Relaxed structures from a DFT study of Na on Ga's site at the threading mixed (a+c) dislocation in GaN (P63mc)

They can include metastable forms and reference structures, such as a clean host or a free molecule. Learned potentials proposed many of the starting structures, and made any amorphous part.

The defect in the dipole's cell (Ga335N336Na, charge -1, net moment 1 μB), relaxed in r2SCAN:
672
Lattice="19.2073 -19.3712 2.4399 18.9034 19.3712 -3.2153 0 0 10.3674" pbc="T T T"
N 16.982 11.957 -1.869
N 21.719 9.214 -1.771
N 20.183 11.985 -1.753
N 23.347 11.992 -1.785
N 15.688 14.763 -1.809
Ga 13.676 10.188 -1.6
N 18.788 14.783 -1.637
N 21.951 14.765 -1.625
Ga 28.064 7.429 -1.476
Ga 26.462 10.152 -1.356
N 20.648 17.547 -1.414
N 17.469 17.596 -1.397
Ga 16.904 10.108 -1.287
Ga 15.382 12.969 -1.328
Ga 24.927 7.419 -1.188
Ga 23.309 10.156 -1.171
Ga 24.947 12.911 -1.175
Ga 26.641 4.709 -1.105
Ga 18.556 7.349 -1.146
Ga 21.767 7.388 -1.082
Ga 20.121 10.135 -1.149
Ga 18.58 12.91 -1.133
Ga 21.784 12.909 -1.083
Ga 17.162 15.694 -0.994
Ga 20.343 4.615 -0.914
Ga 23.523 4.646 -0.932
Ga 20.387 15.678 -0.925
Ga 28.585 2.073 -0.788
Ga 32.168 1.297 -0.662
Ga 25.456 1.91 -0.694
Ga 19.093 18.459 -0.691
Ga 35.334 0.992 -0.584
Ga 19.14 1.828 -0.627
Ga 22.3 1.869 -0.634
Ga 30.329 -0.546 -0.508
Ga 27.35 -0.815 -0.36
Ga 24.209 -0.886 -0.335
N 7.081 4.636 -0.288
N 32.561 4.768 -0.328
Ga 12.851 0.542 -0.128
Ga 34.174 3.804 -0.094
N 10.355 4.574 -0.126
N 8.858 7.386 -0.088
Ga 9.886 0.842 0.03
Ga 6.738 0.912 0.042
N 10.515 10.189 0.044
Ga 29.366 -3.597 0.136
Ga 3.574 0.921 0.061
N 12.121 7.324 0.191
Ga 16.786 -3.796 0.32
Ga 5.447 3.694 0.263
Ga 8.658 3.664 0.324
N 29.684 4.685 0.346
N 13.716 4.412 0.389
Ga 7.21 6.465 0.44
N 13.722 10.193 0.376
Ga 11.929 3.578 0.547
N 28.023 7.427 0.46
Ga 31.193 -6.327 0.583
Ga 10.431 6.415 0.617
N 15.331 7.29 0.573
N 26.425 10.165 0.588
N 12.203 -4.774 0.734
N 16.922 10.128 0.681
N 15.38 12.995 0.653
Ga 15.396 -6.586 0.843
Ga 31.306 3.782 0.845
N 26.633 4.672 0.837
N 18.572 7.333 0.817
N 24.913 7.408 0.759
Ga 12.085 9.212 0.821
N 20.123 10.137 0.809
N 23.291 10.162 0.779
N 18.581 12.925 0.832
N 24.907 12.939 0.774
N 10.645 -7.442 0.899
N 17.133 4.509 0.921
Ga 29.654 6.518 0.914
N 21.771 7.374 0.873
N 21.761 12.929 0.872
Na 32.824 -3.751 0.974
N 20.371 4.583 1.047
N 23.54 4.619 1.019
Ga 13.676 6.295 0.996
Ga 13.692 12.083 1.003
N 17.148 15.748 0.985
N 20.345 15.713 1.032
Ga 13.844 -9.271 1.092
N 33.538 -1.537 1.115
Ga 28.037 9.24 1.077
N 7.558 -7.395 1.248
Ga 13.844 -4.064 1.194
N 32.027 1.83 1.167
N 28.63 1.968 1.167
Ga 15.275 9.188 1.164
Ga 12.276 -6.587 1.347
N 9.232 -4.67 1.276
N 16.011 1.638 1.349
N 19.167 1.783 1.332
N 22.33 1.835 1.323
N 25.488 1.868 1.264
Ga 26.528 6.517 1.333
Ga 16.934 11.995 1.34
N 19.061 18.505 1.265
N 30.351 -0.558 1.435
N 35.319 1.089 1.376
Ga 28.254 3.819 1.433
Ga 16.954 6.408 1.393
Ga 18.513 9.205 1.398
Ga 24.891 9.241 1.352
Ga 23.347 11.989 1.448
Ga 15.452 14.838 1.405
Ga 10.697 -9.247 1.52
N 6.174 -4.611 1.504
Ga 20.197 6.454 1.547
Ga 23.385 6.478 1.526
Ga 21.723 9.226 1.458
Ga 20.16 11.982 1.47
N 11.206 -1.987 1.566
N 24.239 -0.924 1.621
N 27.379 -0.864 1.595
Ga 15.614 3.512 1.583
Ga 21.915 14.748 1.602
Ga 18.715 14.755 1.564
N 8.066 -1.851 1.688
N 14.764 -1.363 1.704
N 17.901 -1.054 1.721
N 21.077 -0.962 1.656
Ga 18.817 3.658 1.741
Ga 25.161 3.731 1.689
Ga 9.169 -6.509 1.792
N 4.909 -1.83 1.768
Ga 35.153 -0.812 1.807
N 12.834 0.569 1.801
Ga 22.009 3.701 1.769
Ga 20.615 17.519 1.811
Ga 17.447 17.552 1.811
Ga 10.834 -3.825 1.857
N 23.016 -3.709 1.928
N 34.144 3.921 1.852
N 19.865 -3.746 2.015
N 26.213 -3.674 1.951
Ga 32.094 -0.836 2.001
N 3.595 0.947 2.016
N 6.761 0.94 1.996
N 9.9 0.881 1.981
Ga 23.964 0.951 2.042
Ga 27.138 1.024 1.987
Ga 30.311 1.375 2.018
N 23.074 -14.725 2.126
N 24.804 -6.461 2.142
Ga 7.776 -3.71 2.142
N 29.483 -3.567 2.116
Ga 17.67 0.834 2.101
Ga 20.804 0.914 2.074
Ga 33.77 2.078 2.126
N 19.91 -14.714 2.206
N 24.827 -11.973 2.24
N 23.265 -9.226 2.248
N 21.616 -6.485 2.179
Ga 14.655 0.58 2.247
N 5.471 3.718 2.221
N 21.633 -11.978 2.272
N 26.48 -9.207 2.286
N 28.041 -6.407 2.256
N 16.766 -3.879 2.256
Ga 4.647 -3.692 2.263
Ga 29.035 -1.681 2.333
N 8.688 3.697 2.286
N 16.798 -14.646 2.408
N 18.479 -11.962 2.447
N 20.092 -9.243 2.361
N 18.47 -6.534 2.375
Ga 19.552 -1.88 2.435
Ga 22.712 -1.838 2.372
Ga 25.875 -1.795 2.358
Ga 12.881 -1.399 2.407
Ga 9.711 -1.003 2.388
N 7.229 6.481 2.399
Ga 19.612 -18.443 2.55
Ga 16.39 -2.033 2.533
Ga 3.358 -0.92 2.499
Ga 6.529 -0.93 2.456
N 11.963 3.596 2.505
N 16.936 -9.252 2.633
N 31.32 -6.297 2.57
Ga 24.648 -4.588 2.642
N 10.466 6.429 2.584
Ga 21.481 -15.681 2.736
Ga 21.481 -4.621 2.679
Ga 27.889 -4.512 2.74
Ga 11.565 1.702 2.71
Ga 5.214 1.85 2.715
Ga 8.388 1.818 2.723
Ga 2.041 1.851 2.747
N 31.078 3.847 2.714
N 15.334 -11.935 2.785
Ga 23.231 -7.373 2.827
N 15.337 -6.557 2.782
N 12.121 9.197 2.794
Ga 18.345 -15.667 2.861
Ga 23.224 -12.908 2.851
Ga 21.695 -10.152 2.935
Ga 24.871 -10.129 2.892
Ga 20.085 -7.407 2.949
Ga 26.433 -7.334 2.858
Ga 18.383 -4.68 2.858
Ga 7.1 4.61 2.934
Ga 32.667 4.764 2.936
N 29.542 6.561 2.855
Ga 20.065 -12.914 2.953
Ga 28.08 -10.121 3
N 13.785 -9.241 3.031
N 13.725 -3.777 3.011
N 13.74 6.3 2.974
N 27.971 9.245 3.019
N 13.726 12.079 2.98
Ga 18.552 -10.158 3.129
Ga 29.67 -7.284 3.06
Ga 10.362 4.533 3.087
Ga 8.848 7.372 3.129
N 15.31 9.179 3.137
Ga 16.94 -12.878 3.203
N 12.209 -11.905 3.235
Ga 16.966 -7.437 3.244
Ga 31.185 -4.426 3.191
N 12.214 -6.529 3.286
Ga 15.315 -4.72 3.335
N 26.455 6.484 3.279
N 24.857 9.229 3.3
Ga 10.481 10.18 3.255
N 16.968 12.001 3.308
N 28.112 3.746 3.37
N 16.982 6.384 3.36
Ga 12.083 7.304 3.4
N 18.531 9.198 3.359
N 21.717 9.215 3.412
N 20.18 11.986 3.429
N 23.346 11.993 3.399
N 15.557 14.861 3.407
Ga 15.411 -10.146 3.468
N 10.642 -9.214 3.46
N 33.055 -3.463 3.451
N 15.544 3.524 3.519
N 20.186 6.429 3.504
N 23.345 6.447 3.477
N 18.778 14.769 3.529
Ga 13.823 -12.84 3.626
N 25.078 3.678 3.636
Ga 13.759 4.425 3.627
Ga 29.701 4.782 3.577
Ga 13.677 10.184 3.588
N 21.947 14.762 3.556
Ga 13.838 -7.449 3.685
N 9.11 -6.467 3.734
N 18.771 3.626 3.699
N 21.952 3.658 3.723
Ga 28.048 7.453 3.701
N 10.738 -3.74 3.792
N 35.125 -0.789 3.762
Ga 15.298 7.301 3.782
Ga 26.456 10.161 3.826
N 20.652 17.542 3.768
N 17.486 17.596 3.774
Ga 12.267 -10.123 3.896
N 32.098 -0.557 3.875
N 27.079 0.971 3.945
Ga 16.898 10.126 3.894
Ga 15.35 12.955 3.854
Ga 12.351 -4.73 3.98
N 20.75 0.865 4.027
N 23.902 0.898 3.997
N 30.262 1.308 3.957
Ga 18.552 7.355 4.036
Ga 24.922 7.421 3.995
Ga 20.121 10.135 4.036
Ga 23.307 10.156 4.012
Ga 24.946 12.913 4.008
Ga 10.71 -7.425 4.142
N 7.709 -3.661 4.087
N 17.621 0.794 4.05
N 33.818 2.107 4.084
Ga 17.087 4.563 4.133
Ga 26.631 4.711 4.076
Ga 21.765 7.389 4.101
Ga 18.585 12.903 4.062
Ga 21.784 12.907 4.102
N 4.595 -3.653 4.214
N 14.618 0.553 4.18
Ga 17.251 15.718 4.215
N 22.656 -1.888 4.326
N 25.82 -1.846 4.313
N 28.963 -1.765 4.285
Ga 33.493 -1.698 4.335
N 12.826 -1.323 4.342
N 9.653 -0.952 4.347
Ga 20.341 4.617 4.269
Ga 23.52 4.647 4.251
Ga 20.394 15.676 4.26
N 19.5 -1.933 4.389
N 6.474 -0.884 4.411
Ga 28.589 2.096 4.388
N 19.62 -18.406 4.506
Ga 7.586 -7.4 4.487
Ga 9.26 -4.696 4.519
N 16.388 -2.109 4.483
N 3.312 -0.879 4.454
Ga 22.301 1.869 4.55
Ga 25.458 1.912 4.492
Ga 19.113 18.464 4.497
N 21.426 -4.662 4.63
N 24.607 -4.624 4.599
Ga 35.328 1.002 4.573
Ga 32.169 1.3 4.58
Ga 15.987 1.718 4.57
Ga 19.141 1.829 4.557
N 21.497 -15.657 4.689
Ga 6.163 -4.629 4.739
N 27.846 -4.559 4.704
Ga 30.31 -0.533 4.717
N 11.502 1.785 4.668
N 2.002 1.892 4.701
N 5.174 1.889 4.669
N 8.35 1.864 4.679
N 18.349 -15.621 4.809
N 23.232 -12.893 4.804
N 24.872 -10.129 4.849
N 23.206 -7.39 4.781
N 26.427 -7.355 4.821
N 18.306 -4.735 4.802
Ga 11.153 -2.073 4.8
Ga 24.212 -0.887 4.849
Ga 27.35 -0.811 4.831
N 20.06 -12.894 4.901
N 21.68 -10.15 4.886
N 20.04 -7.425 4.896
Ga 8.034 -1.885 4.914
Ga 14.734 -1.281 4.941
Ga 17.881 -0.99 4.942
Ga 21.054 -0.921 4.882
N 7.081 4.635 4.895
N 32.609 4.837 4.878
N 28.097 -10.129 4.964
N 29.686 -7.323 5.029
Ga 4.878 -1.855 4.995
N 16.919 -12.841 5.144
N 18.52 -10.152 5.073
N 31.106 -4.468 5.084
Ga 12.851 0.541 5.055
Ga 34.176 3.802 5.093
N 10.354 4.573 5.058
N 8.857 7.383 5.095
N 16.901 -7.459 5.185
Ga 19.853 -3.705 5.248
Ga 22.991 -3.676 5.156
Ga 26.175 -3.637 5.171
Ga 9.886 0.841 5.213
Ga 3.572 0.921 5.243
Ga 6.737 0.911 5.224
N 10.513 10.182 5.224
Ga 18.076 -17.478 5.269
N 15.199 -4.807 5.272
Ga 29.416 -3.559 5.338
Ga 23.108 -14.752 5.355
Ga 19.958 -14.747 5.441
N 15.366 -10.136 5.408
Ga 21.618 -6.459 5.411
Ga 24.79 -6.436 5.368
Ga 5.446 3.693 5.446
N 12.12 7.321 5.374
Ga 21.664 -11.988 5.505
Ga 24.838 -11.981 5.466
Ga 23.273 -9.216 5.477
Ga 26.469 -9.199 5.509
Ga 28.009 -6.391 5.479
Ga 16.789 -3.794 5.503
Ga 8.657 3.663 5.507
N 29.556 4.812 5.511
N 13.775 -12.789 5.567
Ga 20.122 -9.233 5.598
N 13.767 -7.472 5.625
Ga 18.495 -6.502 5.615
N 13.715 4.41 5.572
Ga 7.209 6.463 5.623
N 27.99 7.47 5.645
N 13.724 10.183 5.562
Ga 16.862 -14.687 5.653
Ga 18.534 -11.976 5.687
Ga 11.928 3.577 5.73
N 12.205 -10.123 5.835
Ga 31.254 -6.299 5.785
Ga 10.43 6.413 5.801
N 15.331 7.286 5.756
N 26.413 10.181 5.771
N 15.392 12.97 5.813
Ga 16.991 -9.254 5.873
N 12.204 -4.77 5.918
Ga 31.213 4.122 5.93
N 24.901 7.415 5.942
N 16.925 10.122 5.859
Ga 15.412 -11.946 6.017
Ga 15.398 -6.582 6.026
N 26.607 4.685 6.019
N 18.571 7.331 6
Ga 12.084 9.209 6.006
N 20.122 10.137 5.993
N 23.286 10.165 5.963
N 18.583 12.926 6.022
N 24.903 12.945 5.957
N 10.644 -7.434 6.082
N 17.132 4.507 6.104
Ga 29.616 6.611 6.121
N 21.768 7.375 6.056
N 21.761 12.93 6.055
N 20.368 4.582 6.229
N 23.532 4.621 6.203
Ga 13.676 6.293 6.18
Ga 13.697 12.074 6.198
N 20.354 15.712 6.213
N 17.187 15.755 6.155
Ga 13.846 -9.263 6.274
N 33.545 -1.595 6.279
N 28.641 2.011 6.339
Ga 15.277 9.183 6.348
Ga 28.024 9.272 6.267
N 7.555 -7.39 6.43
Ga 13.845 -4.06 6.377
N 25.494 1.872 6.449
N 19.066 18.506 6.449
Ga 12.271 -11.92 6.475
Ga 12.277 -6.583 6.53
N 9.231 -4.667 6.459
N 35.372 1.064 6.535
N 32.235 1.333 6.524
N 16.012 1.637 6.532
N 19.168 1.783 6.516
N 22.331 1.835 6.507
Ga 26.513 6.529 6.518
Ga 24.885 9.246 6.537
Ga 16.938 11.981 6.534
N 30.314 -0.562 6.63
Ga 28.219 3.846 6.628
Ga 16.954 6.406 6.577
Ga 18.514 9.201 6.582
Ga 21.722 9.227 6.643
Ga 23.346 11.991 6.633
Ga 10.693 -9.238 6.701
N 6.173 -4.61 6.687
Ga 33.476 -3.42 6.709
N 11.206 -1.986 6.75
Ga 20.195 6.453 6.731
Ga 23.38 6.479 6.711
Ga 20.163 11.981 6.658
Ga 15.536 14.777 6.678
N 21.077 -0.961 6.839
N 24.237 -0.923 6.804
N 27.375 -0.859 6.781
Ga 15.614 3.511 6.767
Ga 21.921 14.748 6.789
Ga 18.731 14.756 6.776
N 8.067 -1.851 6.871
N 14.764 -1.363 6.887
N 17.901 -1.054 6.904
Ga 18.815 3.657 6.925
Ga 25.149 3.734 6.874
Ga 9.167 -6.505 6.975
Ga 10.834 -3.823 7.04
N 4.91 -1.831 6.951
Ga 35.206 -0.797 6.995
N 12.834 0.569 6.984
Ga 22.005 3.701 6.953
N 34.156 3.873 7.029
Ga 17.456 17.549 7.015
Ga 20.62 17.518 6.998
N 23.016 -3.708 7.111
N 26.213 -3.674 7.131
Ga 32.127 -0.573 7.123
N 18.049 -17.44 7.222
N 19.866 -3.744 7.198
N 3.601 0.946 7.199
N 6.763 0.939 7.179
N 9.901 0.881 7.164
Ga 23.968 0.952 7.224
Ga 27.156 1.03 7.165
Ga 30.342 1.461 7.196
N 23.074 -14.725 7.309
N 24.805 -6.462 7.326
Ga 7.775 -3.709 7.325
N 29.48 -3.582 7.294
Ga 17.67 0.834 7.285
Ga 20.806 0.914 7.257
Ga 33.853 2.027 7.33
N 19.909 -14.713 7.39
N 24.827 -11.974 7.423
N 23.266 -9.226 7.431
N 21.617 -6.484 7.362
N 28.041 -6.414 7.444
N 16.768 -3.877 7.439
Ga 4.647 -3.691 7.446
Ga 14.655 0.579 7.431
N 5.471 3.716 7.404
N 21.633 -11.978 7.455
N 20.095 -9.241 7.545
N 26.479 -9.209 7.47
Ga 25.874 -1.792 7.54
Ga 29.046 -1.686 7.517
N 8.688 3.696 7.47
N 16.796 -14.643 7.596
N 18.482 -11.959 7.631
N 18.474 -6.53 7.558
Ga 19.552 -1.879 7.618
Ga 22.711 -1.837 7.555
Ga 12.881 -1.399 7.59
Ga 9.711 -1.003 7.571
Ga 6.53 -0.931 7.639
N 7.226 6.476 7.582
Ga 19.608 -18.442 7.727
N 31.331 -6.333 7.749
Ga 16.391 -2.031 7.716
Ga 3.363 -0.921 7.683
N 11.963 3.595 7.688
N 31.091 3.738 7.735
N 16.944 -9.243 7.816
Ga 24.648 -4.587 7.823
N 10.465 6.425 7.767
Ga 21.48 -15.682 7.918
Ga 21.481 -4.62 7.863
Ga 27.886 -4.516 7.922
Ga 11.566 1.701 7.893
Ga 5.217 1.849 7.898
Ga 8.389 1.817 7.906
Ga 2.052 1.851 7.931
Ga 18.345 -15.665 8.044
Ga 23.224 -12.909 8.034
N 15.35 -11.912 7.962
Ga 23.231 -7.373 8.01
Ga 26.432 -7.337 8.043
N 15.34 -6.553 7.965
Ga 18.385 -4.678 8.042
N 12.118 9.19 7.979
Ga 20.066 -12.914 8.137
Ga 21.696 -10.152 8.119
Ga 24.871 -10.13 8.076
Ga 20.086 -7.407 8.133
Ga 7.099 4.608 8.118
Ga 32.684 4.684 8.11
N 29.563 6.512 8.058
Ga 28.08 -10.124 8.182
N 13.79 -9.232 8.215
Ga 29.672 -7.293 8.243
N 13.727 -3.774 8.194
N 13.739 6.296 8.158
N 27.979 9.229 8.208
N 13.709 12.081 8.17
Ga 18.555 -10.156 8.313
Ga 10.362 4.532 8.271
Ga 8.844 7.365 8.313
N 15.308 9.173 8.321
Ga 16.944 -12.874 8.385
N 12.208 -11.886 8.42
Ga 16.97 -7.431 8.428
Ga 31.22 -4.458 8.369
Ga 10.469 10.16 8.439
N 12.215 -6.524 8.47
Ga 15.317 -4.717 8.518
N 16.982 6.382 8.544
N 26.46 6.482 8.462
N 18.538 9.184 8.544
N 24.86 9.227 8.484
N 10.638 -9.204 8.643
N 33.143 -3.543 8.552
N 28.126 3.745 8.564
Ga 12.083 7.301 8.584
Ga 15.421 -10.128 8.653
N 15.544 3.522 8.703
N 20.19 6.424 8.688
N 23.348 6.446 8.662
Ga 13.85 -12.768 8.828
N 25.084 3.68 8.822
Ga 13.759 4.423 8.811
Ga 29.759 4.707 8.778
Ga 13.841 -7.441 8.869
N 9.108 -6.463 8.918
N 35.133 -0.797 8.938
N 18.772 3.625 8.883
N 21.955 3.657 8.908
N 10.739 -3.738 8.975
Ga 15.296 7.299 8.966
Ga 12.268 -10.102 9.078
N 32.109 -0.576 9.052
N 27.072 0.967 9.124
N 30.247 1.298 9.113
Ga 12.353 -4.726 9.164
N 17.62 0.793 9.234
N 20.749 0.865 9.211
N 23.899 0.898 9.179
Ga 10.711 -7.417 9.327
N 7.71 -3.659 9.271
N 33.849 2.093 9.271
Ga 17.087 4.561 9.318
N 4.597 -3.651 9.397
N 14.618 0.552 9.364
N 22.653 -1.888 9.51
N 25.813 -1.847 9.496
N 28.961 -1.774 9.478
N 12.826 -1.323 9.526
N 9.653 -0.951 9.53
N 19.497 -1.934 9.573
Ga 33.505 -1.699 9.555
N 3.314 -0.878 9.637
N 6.474 -0.883 9.595
N 19.639 -18.408 9.685
Ga 7.581 -7.39 9.673
Ga 9.26 -4.692 9.703
N 16.386 -2.111 9.667
N 21.419 -4.664 9.814
N 24.588 -4.627 9.781
Ga 15.987 1.718 9.754
N 21.5 -15.658 9.872
Ga 6.164 -4.625 9.924
N 27.789 -4.57 9.883
N 11.503 1.785 9.851
N 2.005 1.893 9.885
N 5.175 1.89 9.854
N 8.35 1.865 9.863
N 18.355 -15.629 9.992
N 23.23 -12.894 9.988
N 24.868 -10.133 10.033
N 23.2 -7.393 9.964
N 26.414 -7.363 10.004
N 18.302 -4.738 9.986
Ga 11.153 -2.072 9.984
N 20.058 -12.897 10.085
N 21.677 -10.152 10.069
N 28.087 -10.143 10.147
N 20.035 -7.428 10.08
Ga 8.034 -1.884 10.099
Ga 14.733 -1.281 10.125
Ga 17.879 -0.991 10.126
Ga 21.051 -0.921 10.066
N 29.652 -7.366 10.209
N 30.94 -4.567 10.205
Ga 4.879 -1.853 10.18
N 16.913 -12.853 10.326
N 18.516 -10.157 10.257
Ga 22.981 -3.676 10.34
N 16.897 -7.467 10.37
Ga 19.848 -3.706 10.432
Ga 26.15 -3.639 10.354
Ga 18.105 -17.486 10.455
Ga 23.109 -14.753 10.539
N 15.197 -4.811 10.456
Ga 19.961 -14.749 10.625
Ga 24.836 -11.984 10.649
N 15.359 -10.156 10.594
Ga 21.614 -6.461 10.595
Ga 24.783 -6.437 10.551
Ga 21.662 -11.99 10.689
Ga 23.27 -9.218 10.661
Ga 26.464 -9.205 10.692
Ga 27.995 -6.398 10.654
Ga 16.865 -14.7 10.834
N 13.771 -12.838 10.762
Ga 20.118 -9.236 10.782
N 13.765 -7.479 10.809
Ga 18.491 -6.507 10.8
Ga 18.528 -11.982 10.871
N 12.205 -10.14 11.017
Ga 16.985 -9.263 11.06
Ga 15.406 -11.968 11.214
Ga 12.281 -11.938 11.669
N 18.052 -17.447 12.409
